Relaxed structures: Cmce P(010) on P41212 TeO2(101)

6 cells of P(010) on 2 of TeO2(101), with [001] along [10-1]; the film is strained by +0.1% and −3.1% in the plane and +0.9% along its normal. The learned potential PET-MAD placed the film on the substrate, for up to three pairs of terminations. DFT then relaxed up to 6 Å on each side of the interface, with the rest of the substrate held and the rest of the film rigid, and the same atoms of each slab alone.

The strained slab of Cmce P(010) alone (P120), relaxed in r2SCAN+rVV10:
120
Lattice="0 8.9761 0 -9.5518 0 0 0 0 38.4" pbc="T T F"
P -6.521 1.545 7.387
P -3.337 1.545 7.387
P -0.152 1.546 7.388
P -8.112 3.028 7.393
P -4.929 3.026 7.393
P -1.745 3.026 7.393
P -6.52 6.034 7.388
P -3.337 6.033 7.388
P -0.153 6.033 7.387
P -8.112 7.515 7.393
P -4.928 7.515 7.393
P -1.744 7.515 7.393
P -6.52 0.785 9.518
P -3.336 0.785 9.518
P -0.151 0.786 9.518
P -8.112 3.784 9.524
P -4.928 3.784 9.524
P -1.745 3.783 9.525
P -6.52 5.274 9.518
P -3.337 5.273 9.518
P -0.153 5.273 9.518
P -8.112 8.272 9.525
P -4.928 8.272 9.524
P -1.743 8.273 9.524
P -8.105 1.417 12.755
P -4.921 1.417 12.755
P -1.738 1.417 12.755
P -6.513 2.901 12.756
P -3.329 2.901 12.756
P -0.145 2.901 12.756
P -8.105 5.905 12.755
P -4.921 5.905 12.755
P -1.738 5.905 12.755
P -6.513 7.389 12.756
P -3.329 7.389 12.756
P -0.145 7.389 12.756
P -8.105 0.657 14.879
P -4.921 0.657 14.879
P -1.737 0.657 14.879
P -6.513 3.66 14.88
P -3.329 3.66 14.88
P -0.145 3.66 14.88
P -8.105 5.145 14.879
P -4.921 5.145 14.879
P -1.737 5.145 14.879
P -6.513 8.148 14.88
P -3.329 8.148 14.88
P -0.145 8.148 14.88
P -6.513 1.417 18.135
P -3.33 1.417 18.135
P -0.146 1.417 18.135
P -8.105 2.901 18.136
P -4.921 2.901 18.136
P -1.737 2.901 18.136
P -6.513 5.905 18.135
P -3.33 5.905 18.135
P -0.146 5.905 18.135
P -8.105 7.389 18.136
P -4.921 7.389 18.136
P -1.737 7.389 18.136
P -6.513 0.657 20.259
P -3.329 0.657 20.259
P -0.145 0.657 20.259
P -8.105 3.66 20.26
P -4.921 3.66 20.26
P -1.737 3.66 20.26
P -6.513 5.145 20.259
P -3.329 5.145 20.259
P -0.145 5.145 20.259
P -8.105 8.148 20.26
P -4.921 8.148 20.26
P -1.737 8.148 20.26
P -8.105 1.417 23.516
P -4.921 1.417 23.516
P -1.738 1.417 23.516
P -6.513 2.901 23.516
P -3.329 2.901 23.516
P -0.145 2.901 23.516
P -8.105 5.905 23.516
P -4.921 5.905 23.516
P -1.738 5.905 23.516
P -6.513 7.389 23.516
P -3.329 7.389 23.516
P -0.145 7.389 23.516
P -8.105 0.657 25.64
P -4.921 0.657 25.64
P -1.737 0.657 25.64
P -6.513 3.66 25.64
P -3.329 3.66 25.64
P -0.145 3.66 25.64
P -8.105 5.145 25.64
P -4.921 5.145 25.64
P -1.737 5.145 25.64
P -6.513 8.148 25.64
P -3.329 8.148 25.64
P -0.145 8.148 25.64
P -6.521 1.47 28.883
P -3.337 1.47 28.883
P -0.153 1.47 28.883
P -8.113 2.951 28.889
P -4.929 2.951 28.889
P -1.745 2.951 28.889
P -6.521 5.958 28.883
P -3.337 5.958 28.883
P -0.153 5.958 28.883
P -8.113 7.439 28.889
P -4.929 7.439 28.889
P -1.745 7.439 28.889
P -6.52 0.704 30.986
P -3.336 0.704 30.986
P -0.152 0.704 30.986
P -8.112 3.718 30.993
P -4.928 3.718 30.993
P -1.744 3.718 30.993
P -6.52 5.192 30.986
P -3.336 5.192 30.986
P -0.152 5.192 30.986
P -8.112 8.206 30.993
P -4.928 8.206 30.993
P -1.744 8.206 30.993
